Relaxed structures from a DFT study of the (40-41) twin boundary in WC-type MoP

They can include metastable forms and reference structures, such as a clean host or a free molecule. Learned potentials proposed many of the starting structures, and made any amorphous part.

One form of the boundary (36 Mo and 36 P atoms), relaxed in r2SCAN:
72
Lattice="3.2352 0 0 -1.6176 13.03 0 0 0 25.1625" pbc="T T T"
Mo 0 11.958 0.1
P 0 0.692 0.617
Mo 0 8.832 0.773
Mo 0 5.757 1.379
P 1.618 10.592 1.361
Mo 0 2.699 2.05
P 1.618 7.458 2.012
P 1.618 4.453 2.65
Mo 1.618 12.58 2.767
P 1.618 1.324 3.198
Mo 1.618 9.431 3.48
Mo 1.618 6.292 4.208
P 0 11.053 4.261
Mo 1.618 3.272 4.824
P 0 8.024 4.768
Mo 1.618 0.148 5.251
P 0 5.041 5.632
P 0 1.815 5.87
Mo 1.618 10.851 6.323
P 0 8.98 6.686
P 0 12.346 7.536
Mo 1.618 1.855 7.628
Mo 1.618 5.141 7.586
P 0 3.485 8.428
Mo 1.618 8.5 8.438
P 0 6.64 8.871
Mo 1.618 11.614 9.24
P 0 9.835 9.741
Mo 0 1.693 10.059
Mo 0 4.779 10.535
P 0 12.96 10.504
P 1.618 3.071 11.223
Mo 0 7.85 11.175
P 1.618 6.111 11.777
Mo 0 10.973 11.946
P 1.618 9.192 12.44
Mo 1.618 1.072 12.682
P 1.618 12.338 13.199
Mo 1.618 4.198 13.355
P 0 2.438 13.942
Mo 1.618 7.273 13.96
P 0 5.572 14.594
Mo 1.618 10.331 14.631
P 0 8.577 15.231
Mo 0 0.45 15.349
P 0 11.706 15.779
Mo 0 3.599 16.062
P 1.618 1.977 16.842
Mo 0 6.738 16.79
P 1.618 5.007 17.349
Mo 0 9.758 17.405
Mo 0 12.882 17.833
P 1.618 7.989 18.213
P 1.618 11.215 18.451
Mo 0 2.179 18.904
P 1.618 4.05 19.268
P 1.618 0.684 20.117
Mo 0 7.889 20.167
Mo 0 11.175 20.209
Mo 0 4.53 21.019
P 1.618 9.545 21.009
P 1.618 6.39 21.453
Mo 0 1.416 21.821
P 1.618 3.195 22.322
Mo 1.618 11.337 22.641
P 1.618 0.07 23.086
Mo 1.618 8.251 23.117
Mo 1.618 5.18 23.756
P 0 9.959 23.804
P 0 6.919 24.359
Mo 1.618 2.057 24.528
P 0 3.838 25.021

One form of the boundary (34 Mo and 34 P atoms), relaxed in r2SCAN:
68
Lattice="3.2352 0 0 -1.6176 13.03 0 0 0 23.8157" pbc="T T T"
Mo 0.809 9.496 0.378
P 0.809 1.284 0.475
P -0.809 11.287 0.987
Mo 0.809 6.328 1.078
P -0.809 8.097 1.52
Mo 0.809 3.216 1.938
P 2.426 4.929 2.362
Mo 0.809 0.16 2.712
Mo -0.809 10.039 2.995
P 2.426 1.85 3.567
Mo -0.809 6.971 3.648
P 0.809 11.714 3.746
P 0.809 8.667 4.268
Mo 2.426 3.991 4.595
P 0.809 5.834 5.046
Mo -0.809 11.536 5.6
Mo 0.809 1.707 5.974
P 0.809 9.743 6.15
P 0.809 13 6.718
Mo 0.809 4.678 7.041
P 2.426 2.927 7.317
Mo 0.809 7.873 7.736
P 2.426 6.147 8.139
Mo 0.809 11.027 8.281
Mo 2.426 1.053 8.912
P -0.809 9.278 8.881
P -0.809 12.35 9.521
Mo 2.426 4.146 9.579
P 0.809 2.381 10.14
Mo -0.809 7.308 10.315
P 0.809 5.521 10.817
Mo -0.809 10.414 11.063
P 0.809 8.706 11.624
Mo 0.809 0.436 11.686
Mo 0.809 3.534 12.286
P 0.809 11.746 12.383
P 2.426 1.743 12.895
Mo 0.809 6.702 12.986
P 2.426 4.933 13.428
Mo 0.809 9.814 13.846
P -0.809 8.101 14.269
Mo 0.809 12.87 14.62
Mo 2.426 2.991 14.902
P -0.809 11.18 15.475
Mo 2.426 6.059 15.556
P 0.809 1.316 15.654
P 0.809 4.363 16.176
Mo -0.809 9.039 16.503
P 0.809 7.196 16.954
Mo 2.426 1.494 17.508
Mo 0.809 11.323 17.882
P 0.809 3.287 18.057
P 0.809 0.03 18.626
Mo 0.809 8.353 18.949
P -0.809 10.103 19.225
Mo 0.809 5.157 19.644
P -0.809 6.883 20.047
Mo 0.809 2.003 20.189
P 2.426 3.752 20.789
Mo -0.809 11.977 20.82
P 2.426 0.68 21.429
Mo -0.809 8.884 21.487
P 0.809 10.649 22.048
Mo 2.426 5.722 22.223
P 0.809 7.51 22.725
Mo 2.426 2.616 22.97
P 0.809 4.324 23.532
Mo 0.809 12.594 23.594

One form of the boundary (38 Mo and 38 P atoms), relaxed in r2SCAN:
76
Lattice="3.2352 0 0 -1.6176 13.03 0 0 0 26.5183" pbc="T T T"
Mo 0 11.771 0.087
P 0 0.431 0.675
Mo 0 8.706 0.736
Mo 0 5.561 1.354
P 1.618 10.462 1.4
P 1.618 7.372 1.902
Mo 0 2.416 2.085
P 1.618 4.162 2.555
Mo 1.618 12.367 2.92
P 1.618 1.045 3.342
Mo 1.618 9.283 3.578
Mo 1.618 6.137 3.917
P 0 10.936 4.521
P 0 7.839 4.621
Mo 1.618 2.994 4.742
P 0 4.747 5.187
Mo 1.618 0.055 5.55
P 0 1.783 6.144
Mo 1.618 7.757 6.439
Mo 1.618 10.883 6.844
P 0 5.915 6.932
P 0 9.219 7.511
Mo 1.618 2.085 7.933
P 0 12.56 8.018
Mo 1.618 5.533 8.662
P 0 3.638 9.001
Mo 1.618 8.711 9.258
P 0 6.93 9.846
Mo 1.618 11.811 9.792
P 0 10.102 10.484
Mo 0 1.863 10.584
P 1.618 0.107 11.089
Mo 0 4.929 11.27
P 1.618 3.161 11.826
Mo 0 8.092 11.964
P 1.618 6.289 12.487
Mo 0 11.223 12.651
P 1.618 9.474 13.176
Mo 1.618 1.259 13.346
P 1.618 12.599 13.934
Mo 1.618 4.324 13.995
Mo 1.618 7.469 14.613
P 0 2.568 14.659
P 0 5.658 15.161
Mo 1.618 10.614 15.344
P 0 8.868 15.815
Mo 0 0.663 16.179
P 0 11.985 16.601
Mo 0 3.747 16.837
Mo 0 6.893 17.176
P 1.618 2.094 17.78
P 1.618 5.191 17.88
Mo 0 10.036 18.001
P 1.618 8.283 18.446
Mo 0 12.975 18.809
P 1.618 11.247 19.404
Mo 0 5.273 19.698
Mo 0 2.147 20.104
P 1.618 7.115 20.191
P 1.618 3.811 20.77
Mo 0 10.945 21.192
P 1.618 0.47 21.277
Mo 0 7.497 21.921
P 1.618 9.392 22.26
Mo 0 4.319 22.518
Mo 0 1.219 23.051
P 1.618 6.1 23.106
P 1.618 2.928 23.743
Mo 1.618 11.167 23.843
P 0 12.923 24.348
Mo 1.618 8.101 24.529
P 0 9.869 25.085
Mo 1.618 4.938 25.223
P 0 6.742 25.746
Mo 1.618 1.807 25.911
P 0 3.556 26.435

One form of the boundary (70 Mo and 70 P atoms), relaxed in r2SCAN:
140
Lattice="6.4705 0 0 -1.6176 13.03 0 0 0 24.724" pbc="T T T"
Mo 1.628 6.208 0.038
Mo 4.842 6.206 0.036
P -0.001 7.962 0.601
P 3.237 7.977 0.607
Mo 1.617 3.097 0.73
Mo 4.854 3.097 0.729
P -0.001 4.861 1.323
P 3.236 4.865 1.318
Mo -0.006 13.015 1.379
Mo 3.242 13.015 1.378
P 3.236 1.71 1.94
P 0 1.716 1.951
Mo -0.003 9.948 2.058
Mo 3.239 9.952 2.062
P 1.617 11.685 2.668
P 4.854 11.689 2.678
Mo -0.004 6.825 2.773
Mo 3.238 6.827 2.773
P 1.617 8.615 3.256
P 4.854 8.613 3.266
Mo -0.003 3.684 3.443
Mo 3.237 3.682 3.431
Mo -0.001 0.566 4.125
Mo 3.236 0.567 4.113
P 1.619 5.309 4.206
P 4.851 5.326 4.207
P 1.622 2.293 4.698
P 4.848 2.293 4.706
Mo 4.853 10.548 4.845
Mo 1.618 10.579 4.857
Mo 1.616 7.374 5.289
Mo 4.855 7.403 5.325
P 0.007 12.449 5.623
P 3.228 12.451 5.625
P 0.032 9.085 5.949
P 3.203 9.082 5.949
Mo 0.017 4.963 6.358
Mo 3.219 4.96 6.358
P 1.618 3.1 6.725
P 4.853 3.107 6.729
P 1.62 6.406 7.536
P 4.851 6.373 7.554
Mo 0.032 10.989 7.602
Mo 3.203 10.988 7.603
Mo 4.853 8.972 7.743
Mo 1.609 1.166 8.297
Mo 4.862 1.165 8.295
P 1.617 9.385 8.401
P 4.853 12.419 8.757
P 1.618 12.486 8.817
Mo 1.617 4.34 8.934
Mo 4.853 4.336 8.945
P 0.001 2.54 9.479
P 3.234 2.532 9.483
Mo 1.618 7.422 9.786
Mo 4.852 7.37 9.798
P 0.014 5.642 10.234
P 3.222 5.639 10.236
Mo 4.853 10.538 10.316
Mo 1.618 10.545 10.425
P -0.037 8.801 10.933
P 3.272 8.801 10.934
Mo -0.001 0.612 10.963
Mo 3.236 0.598 10.995
P -0.034 11.894 11.582
P 3.269 11.893 11.582
Mo 0 3.697 11.695
Mo 3.236 3.691 11.699
P 1.612 1.951 12.245
P 4.858 1.952 12.244
Mo 0.01 6.824 12.398
Mo 3.224 6.822 12.4
P 1.616 5.053 12.969
P 4.854 5.068 12.963
Mo -0.001 9.933 13.091
Mo 3.236 9.933 13.092
Mo 1.611 0.015 13.74
Mo 4.858 0.015 13.741
P 1.616 8.165 13.68
P 4.854 8.169 13.685
P 1.617 11.32 14.302
P 4.853 11.314 14.313
Mo 1.614 3.078 14.424
Mo 4.856 3.082 14.42
P -0.001 1.341 15.04
P 3.236 1.345 15.03
Mo 1.614 6.203 15.135
Mo 4.856 6.205 15.135
P -0.001 4.417 15.628
P 3.236 4.415 15.618
Mo 1.616 9.348 15.793
Mo 4.855 9.346 15.805
Mo 1.617 12.463 16.475
Mo 4.854 12.464 16.487
P 0.001 7.704 16.569
P 3.234 7.721 16.568
P 0.005 10.737 17.068
P 3.231 10.737 17.06
Mo 0 2.482 17.207
Mo 3.235 2.451 17.219
Mo -0.002 5.627 17.687
Mo 3.237 5.656 17.651
P 1.625 0.579 17.987
P 4.845 0.581 17.985
P 1.65 3.948 18.311
P 4.821 3.945 18.311
Mo 1.634 8.07 18.72
Mo 4.836 8.067 18.72
P -0.001 9.923 19.091
P 3.235 9.93 19.087
P 3.233 6.624 19.898
P 0.002 6.657 19.916
Mo 1.65 2.042 19.965
Mo 4.821 2.041 19.964
Mo 0 4.058 20.105
Mo -0.009 11.865 20.657
Mo 3.244 11.864 20.659
P 3.236 3.645 20.763
P 0 0.611 21.119
P 3.235 0.544 21.179
Mo 0 8.694 21.307
Mo 3.236 8.69 21.296
P 1.619 10.498 21.845
P 4.852 10.49 21.841
Mo 3.235 5.608 22.148
Mo 0.001 5.66 22.16
P 1.631 7.391 22.598
P 4.839 7.388 22.596
Mo 0 2.492 22.678
Mo 3.235 2.485 22.787
P 1.581 4.229 23.296
P 4.89 4.229 23.295
Mo 4.854 12.418 23.325
Mo 1.617 12.432 23.357
P 1.584 1.137 23.944
P 4.887 1.136 23.944
Mo 1.617 9.339 24.061
Mo 4.853 9.333 24.057
P -0.005 11.078 24.606
P 3.24 11.079 24.607

The cleaved cell (36 Mo and 36 P atoms, net moment 1.2 μB), relaxed in r2SCAN:
72
Lattice="3.2352 0 0 -1.6176 13.03 0 0 0 38.1625" pbc="T T F"
Mo 1.619 10.538 6.758
P 0.002 8.728 6.851
P 0.002 12.24 7.417
Mo 1.619 1.513 8.171
Mo 1.619 5.069 8.361
P 0.002 3.253 8.464
Mo 1.619 8.478 8.743
P 0.002 6.672 9.258
Mo 1.619 11.657 9.363
P 0.002 9.884 9.967
Mo 0.002 1.686 10.342
P 0.002 12.95 10.695
Mo 0.002 4.788 10.809
P 1.619 3.092 11.502
Mo 0.002 7.89 11.451
P 1.619 6.142 12.081
Mo 0.002 10.992 12.17
P 1.619 9.231 12.712
Mo 1.619 1.08 12.918
P 1.619 12.345 13.439
Mo 1.619 4.202 13.66
P 0.002 2.436 14.206
Mo 1.619 7.299 14.246
P 0.002 5.592 14.872
Mo 1.619 10.355 14.894
P 0.002 8.607 15.507
Mo 0.002 0.46 15.606
P 0.002 11.727 16.039
Mo 0.002 3.614 16.327
P 1.619 1.988 17.102
Mo 0.002 6.762 17.061
P 1.619 5.026 17.618
Mo 0.002 9.781 17.669
Mo 0.002 12.9 18.094
P 1.619 8.014 18.479
P 1.619 11.238 18.716
Mo 0.002 2.198 19.17
P 1.619 4.067 19.532
P 1.619 0.704 20.38
Mo 0.002 7.911 20.428
Mo 0.002 11.196 20.474
Mo 0.002 4.549 21.285
P 1.619 9.565 21.268
P 1.619 6.408 21.716
Mo 0.002 1.439 22.086
P 1.619 3.213 22.59
Mo 1.619 11.365 22.893
P 1.619 0.096 23.351
Mo 1.619 8.273 23.375
Mo 1.619 5.196 24.017
P 0.002 9.99 24.049
P 0.002 6.931 24.615
Mo 1.619 2.073 24.8
P 0.002 3.852 25.298
Mo 0.002 11.981 25.526
P 0.002 0.702 26.058
Mo 0.002 8.866 26.171
Mo 0.002 5.783 26.806
P 1.619 10.626 26.778
P 1.619 7.525 27.396
Mo 0.002 2.681 27.489
P 1.619 4.428 28.059
Mo 1.619 12.574 28.224
P 1.619 1.324 28.719
Mo 1.619 9.432 28.898
Mo 1.619 6.367 29.499
P 0.002 11.189 29.625
Mo 1.619 3.294 30.183
P 0.002 8.121 30.232
Mo 1.619 0.244 30.758
P 0.002 5.037 30.833
P 0.002 1.808 31.404

The cleaved cell (36 Mo and 36 P atoms, net moment 1 μB), relaxed in r2SCAN with forces of up to 0.12 eV/Å left:
72
Lattice="3.2352 0 0 -1.6176 13.03 0 0 0 38.1625" pbc="T T F"
P 0.002 1.518 6.585
Mo 0.002 12.758 6.569
P 0.002 9.093 7.789
Mo 1.619 10.989 7.769
Mo 1.619 1.997 8.43
P 0.002 12.671 8.889
Mo 1.619 5.261 9.174
P 0.002 3.492 9.415
Mo 1.619 8.536 9.628
P 0.002 6.739 10.124
Mo 1.619 11.608 10.428
P 0.002 9.828 10.914
Mo 0.002 1.666 11.014
Mo 0.002 4.767 11.621
P 0.002 12.987 11.664
P 1.619 2.995 12.273
Mo 0.002 7.856 12.365
P 1.619 6.089 12.923
Mo 0.002 10.976 13.094
P 1.619 9.204 13.611
Mo 1.619 1.071 13.812
P 1.619 12.342 14.343
Mo 1.619 4.168 14.478
P 0.002 2.43 15.068
Mo 1.619 7.264 15.101
P 0.002 5.544 15.716
Mo 1.619 10.329 15.79
P 0.002 8.569 16.376
Mo 0.002 0.451 16.479
P 0.002 11.71 16.92
Mo 0.002 3.588 17.194
Mo 0.002 6.726 17.921
P 1.619 1.972 17.982
P 1.619 4.996 18.486
Mo 0.002 9.755 18.539
Mo 0.002 12.881 18.972
P 1.619 7.981 19.34
P 1.619 11.217 19.584
Mo 0.002 2.177 20.047
P 1.619 4.048 20.41
P 1.619 0.678 21.26
Mo 0.002 7.888 21.294
Mo 0.002 11.171 21.34
P 1.619 9.543 22.134
Mo 0.002 4.529 22.161
P 1.619 6.391 22.586
Mo 0.002 1.42 22.962
P 1.619 3.195 23.468
Mo 1.619 11.345 23.759
P 1.619 0.074 24.231
Mo 1.619 8.254 24.242
Mo 1.619 5.173 24.898
P 0.002 9.974 24.918
P 0.002 6.914 25.48
Mo 1.619 2.05 25.668
P 0.002 3.818 26.183
Mo 0.002 11.976 26.412
P 0.002 0.708 26.952
Mo 0.002 8.85 27.041
P 1.619 10.611 27.622
Mo 0.002 5.764 27.666
P 1.619 7.494 28.272
Mo 0.002 2.647 28.376
P 1.619 4.414 28.891
Mo 1.619 12.532 29.093
Mo 1.619 9.446 29.714
P 1.619 1.265 29.777
Mo 1.619 6.368 30.382
P 0.002 11.21 30.435
Mo 1.619 3.329 30.933
P 0.002 8.111 31.045
P 0.002 4.881 31.594
